Relaxed structures: Fm-3m Pb(111) on P63/mmc Tl(0001)

1 cell of Pb(111) on 1 of Tl(0001), with [1-10] along [11-20]; the film is strained by −0.3% and −0.3% in the plane and +0.5% along its normal. The learned potential PET-MAD placed the film on the substrate, for up to three pairs of terminations. DFT then relaxed up to 6 Å on each side of the interface, with the rest of the substrate held and the rest of the film rigid, and the same atoms of each slab alone.

The interface (Pb5Tl5), relaxed in r2SCAN+rVV10:
10
Lattice="3.4989 0 0 -1.7494 3.0301 0 0 0 40.32" pbc="T T F"
Tl 1.748 1.008 7.434
Tl -0.001 2.016 10.244
Tl 1.749 1.01 13.004
Tl -0.188 2.054 15.817
Tl 1.534 1.086 18.628
Pb 3.28 0.044 21.438
Pb -0.269 2.057 24.319
Pb 1.482 1.029 27.186
Pb 3.232 0.021 30.118
Pb -0.256 2.042 32.886

The slab of P63/mmc Tl(0001) alone (Tl5), relaxed in r2SCAN+rVV10:
5
Lattice="3.4989 0 0 -1.7494 3.0301 0 0 0 25.6" pbc="T T F"
Tl 1.748 1.008 7.229
Tl -0.001 2.016 10.039
Tl 1.749 1.01 12.799
Tl 0.011 2.01 15.506
Tl 1.747 0.966 18.288

The strained slab of Fm-3m Pb(111) alone (Pb5), relaxed in r2SCAN+rVV10:
5
Lattice="3.4989 0 0 -1.7494 3.0301 0 0 0 25.6" pbc="T T F"
Pb 3.174 0.058 7.166
Pb -0.292 2.056 9.88
Pb 1.482 1.029 12.794
Pb 3.232 0.021 15.726
Pb -0.256 2.042 18.494
